Relaxed structures: MgFeBi2O6

In MgFeBi2O6, one Bi atom in 8 (site 2 of 2) was replaced by As, Sn or Sb. All runs used one cell of 40 atoms, in which the atoms and the lattice relaxed.

MgFeBi2O6 (R3), spin-polarized, relaxed in HSE06:
{"group": "R3", "cell": {"a": 5.552, "c": 13.887}, "sites": [["Bi", "3a", 0, 0, 0.4976], ["Bi", "3a", 0, 0, 0.9952], ["Fe", "3a", 0, 0, 0.7116], ["Mg", "3a", 0, 0, 0.2178], ["O", "9b", 0.1104, 0.3642, 0.2829], ["O", "9b", 0.1122, 0.773, 0.7784]]}

As substituting for Bi (site 2 of 2) in MgFeBi2O6 (R3), 1 in 8, spin-polarized, relaxed in r2SCAN:
{"group": "R3", "cell": {"a": 10.983, "c": 13.863}, "sites": [["As", "3a", 0, 0, 0.483], ["Bi", "3a", 0, 0, 0.0097], ["Bi", "9b", 0.0015, 0.4987, 0.0137], ["Bi", "9b", 0.0056, 0.5117, 0.5123], ["Fe", "3a", 0, 0, 0.2767], ["Fe", "9b", 0.0033, 0.5042, 0.2905], ["Mg", "3a", 0, 0, 0.7803], ["Mg", "9b", 0.1704, 0.3419, 0.1205], ["O", "9b", 0.0019, 0.154, 0.5393], ["O", "9b", 0.0412, 0.6739, 0.2274], ["O", "9b", 0.0429, 0.3752, 0.6973], ["O", "9b", 0.0484, 0.1835, 0.2218], ["O", "9b", 0.064, 0.8779, 0.7179], ["O", "9b", 0.1326, 0.6814, 0.7277], ["O", "9b", 0.1408, 0.1206, 0.3891], ["O", "9b", 0.1718, 0.0707, 0.8846]]}

As substituting for Bi (site 2 of 2) in MgFeBi2O6 (R3), 1 in 8, spin-polarized, relaxed in PBEsol:
{"group": "R3", "cell": {"a": 10.917, "c": 13.815}, "sites": [["As", "3a", 0, 0, 0.4823], ["Bi", "3a", 0, 0, 0.0136], ["Bi", "9b", 0.0061, 0.5083, 0.5152], ["Bi", "9b", 0.1667, 0.3399, 0.3463], ["Fe", "3a", 0, 0, 0.2764], ["Fe", "9b", 0.1649, 0.831, 0.6245], ["Mg", "3a", 0, 0, 0.7812], ["Mg", "9b", 0.1714, 0.3429, 0.1201], ["O", "9b", 0.0384, 0.6696, 0.2306], ["O", "9b", 0.0474, 0.3798, 0.6935], ["O", "9b", 0.0478, 0.185, 0.2218], ["O", "9b", 0.0686, 0.8805, 0.7156], ["O", "9b", 0.1368, 0.6813, 0.7307], ["O", "9b", 0.1409, 0.1246, 0.3882], ["O", "9b", 0.1561, 0.0027, 0.5393], ["O", "9b", 0.1748, 0.0723, 0.8818]]}

As substituting for Bi (site 2 of 2) in MgFeBi2O6 (R3), 1 in 8, spin-polarized, relaxed in HSE06:
{"group": "R3", "cell": {"a": 10.98, "c": 13.919}, "sites": [["As", "3a", 0, 0, 0.4831], ["Bi", "3a", 0, 0, 0.0075], ["Bi", "9b", 0.0048, 0.4993, 0.0119], ["Bi", "9b", 0.007, 0.5148, 0.511], ["Fe", "3a", 0, 0, 0.2779], ["Fe", "9b", 0.0034, 0.5052, 0.2916], ["Mg", "3a", 0, 0, 0.7786], ["Mg", "9b", 0.1704, 0.3419, 0.1201], ["O", "9b", 0.0023, 0.153, 0.5385], ["O", "9b", 0.0406, 0.6746, 0.2281], ["O", "9b", 0.0424, 0.3753, 0.6956], ["O", "9b", 0.0488, 0.1835, 0.2227], ["O", "9b", 0.0645, 0.8783, 0.7184], ["O", "9b", 0.1313, 0.6824, 0.7288], ["O", "9b", 0.1398, 0.12, 0.3894], ["O", "9b", 0.1698, 0.0742, 0.8868]]}

Sn substituting for Bi (site 2 of 2) in MgFeBi2O6 (R3), 1 in 8, spin-polarized, relaxed in r2SCAN:
{"group": "R3", "cell": {"a": 11.019, "c": 13.848}, "sites": [["Bi", "3a", 0, 0, 0.0131], ["Bi", "9b", 0.0024, 0.5099, 0.5119], ["Bi", "9b", 0.1651, 0.334, 0.3423], ["Fe", "3a", 0, 0, 0.2806], ["Fe", "9b", 0.0003, 0.4997, 0.2899], ["Mg", "3a", 0, 0, 0.7813], ["Mg", "9b", 0.1663, 0.3388, 0.118], ["O", "9b", 0.0003, 0.7071, 0.562], ["O", "9b", 0.0489, 0.1825, 0.2204], ["O", "9b", 0.0517, 0.378, 0.6969], ["O", "9b", 0.0639, 0.8766, 0.7164], ["O", "9b", 0.1344, 0.6805, 0.73], ["O", "9b", 0.1513, 0.1255, 0.3839], ["O", "9b", 0.1574, 0.4865, 0.2126], ["O", "9b", 0.1718, 0.0704, 0.8856], ["Sn", "3a", 0, 0, 0.4914]]}

Sn substituting for Bi (site 2 of 2) in MgFeBi2O6 (R3), 1 in 8, spin-polarized, relaxed in PBEsol (doubtful):
{"group": "R3", "cell": {"a": 10.948, "c": 13.498}, "sites": [["Bi", "3a", 0, 0, 0.0083], ["Bi", "9b", 0.0014, 0.5012, 0.0154], ["Bi", "9b", 0.0056, 0.5022, 0.5152], ["Fe", "3a", 0, 0, 0.2786], ["Fe", "9b", 0.0045, 0.5059, 0.2927], ["Mg", "3a", 0, 0, 0.7811], ["Mg", "9b", 0.1671, 0.8323, 0.118], ["O", "9b", 0.0089, 0.1909, 0.5493], ["O", "9b", 0.0435, 0.6676, 0.2246], ["O", "9b", 0.0509, 0.1806, 0.2176], ["O", "9b", 0.0512, 0.3718, 0.7054], ["O", "9b", 0.0564, 0.8719, 0.7155], ["O", "9b", 0.1323, 0.6862, 0.7147], ["O", "9b", 0.1523, 0.1208, 0.3859], ["O", "9b", 0.1726, 0.0581, 0.8827], ["Sn", "3a", 0, 0, 0.4972]]}

Sn substituting for Bi (site 2 of 2) in MgFeBi2O6 (R3), 1 in 8, spin-polarized, relaxed in HSE06:
{"group": "R3", "cell": {"a": 11.001, "c": 13.897}, "sites": [["Bi", "3a", 0, 0, 0.0114], ["Bi", "9b", 0.0006, 0.498, 0.0069], ["Bi", "9b", 0.0026, 0.5118, 0.5107], ["Fe", "3a", 0, 0, 0.2822], ["Fe", "9b", 0.0001, 0.4998, 0.2907], ["Mg", "3a", 0, 0, 0.78], ["Mg", "9b", 0.1657, 0.3388, 0.1175], ["O", "9b", 0.0008, 0.7067, 0.5631], ["O", "9b", 0.0494, 0.1828, 0.2211], ["O", "9b", 0.0525, 0.3785, 0.6954], ["O", "9b", 0.0653, 0.8768, 0.7167], ["O", "9b", 0.1341, 0.6805, 0.7308], ["O", "9b", 0.1507, 0.125, 0.3842], ["O", "9b", 0.1581, 0.4873, 0.2128], ["O", "9b", 0.1717, 0.0721, 0.8871], ["Sn", "3a", 0, 0, 0.4914]]}

Sb substituting for Bi (site 2 of 2) in MgFeBi2O6 (R3), 1 in 8, spin-polarized, relaxed in r2SCAN:
{"group": "R3", "cell": {"a": 11.041, "c": 13.917}, "sites": [["Bi", "3a", 0, 0, 0.0097], ["Bi", "9b", 0.0054, 0.5123, 0.5109], ["Bi", "9b", 0.1649, 0.335, 0.3428], ["Fe", "3a", 0, 0, 0.276], ["Fe", "9b", 0.0001, 0.5019, 0.2909], ["Mg", "3a", 0, 0, 0.7816], ["Mg", "9b", 0.1671, 0.3371, 0.1185], ["O", "9b", 0.0408, 0.6714, 0.2264], ["O", "9b", 0.0454, 0.3752, 0.6989], ["O", "9b", 0.0483, 0.1818, 0.2212], ["O", "9b", 0.062, 0.8764, 0.7176], ["O", "9b", 0.1336, 0.6821, 0.728], ["O", "9b", 0.1468, 0.1236, 0.3876], ["O", "9b", 0.1664, 0.4971, 0.2117], ["O", "9b", 0.1696, 0.0696, 0.886], ["Sb", "3a", 0, 0, 0.4872]]}

Sb substituting for Bi (site 2 of 2) in MgFeBi2O6 (R3), 1 in 8, spin-polarized, relaxed in PBEsol:
{"group": "R3", "cell": {"a": 10.985, "c": 13.848}, "sites": [["Bi", "3a", 0, 0, 0.0124], ["Bi", "9b", 0.0055, 0.5082, 0.5132], ["Bi", "9b", 0.1674, 0.3407, 0.3434], ["Fe", "3a", 0, 0, 0.2752], ["Fe", "9b", 0.1659, 0.8302, 0.6248], ["Mg", "3a", 0, 0, 0.7822], ["Mg", "9b", 0.1673, 0.3374, 0.1182], ["O", "9b", 0.0376, 0.6669, 0.2291], ["O", "9b", 0.0473, 0.1831, 0.2215], ["O", "9b", 0.0495, 0.3778, 0.6967], ["O", "9b", 0.065, 0.8779, 0.7153], ["O", "9b", 0.1377, 0.6817, 0.7303], ["O", "9b", 0.1478, 0.1266, 0.3864], ["O", "9b", 0.1661, 0.4936, 0.2111], ["O", "9b", 0.1729, 0.0692, 0.8833], ["Sb", "3a", 0, 0, 0.4866]]}

Sb substituting for Bi (site 2 of 2) in MgFeBi2O6 (R3), 1 in 8, spin-polarized, relaxed in HSE06:
{"group": "R3", "cell": {"a": 11.035, "c": 13.977}, "sites": [["Bi", "3a", 0, 0, 0.0077], ["Bi", "9b", 0.0009, 0.4971, 0.0073], ["Bi", "9b", 0.0066, 0.5154, 0.5095], ["Fe", "3a", 0, 0, 0.2775], ["Fe", "9b", 0.0003, 0.5026, 0.2919], ["Mg", "3a", 0, 0, 0.7801], ["Mg", "9b", 0.1666, 0.3367, 0.1177], ["O", "9b", 0.04, 0.6716, 0.2266], ["O", "9b", 0.0447, 0.3748, 0.6974], ["O", "9b", 0.0489, 0.1817, 0.222], ["O", "9b", 0.0619, 0.876, 0.7185], ["O", "9b", 0.1326, 0.6828, 0.7284], ["O", "9b", 0.1459, 0.1228, 0.3883], ["O", "9b", 0.1674, 0.4987, 0.212], ["O", "9b", 0.1679, 0.0714, 0.8881], ["Sb", "3a", 0, 0, 0.4874]]}
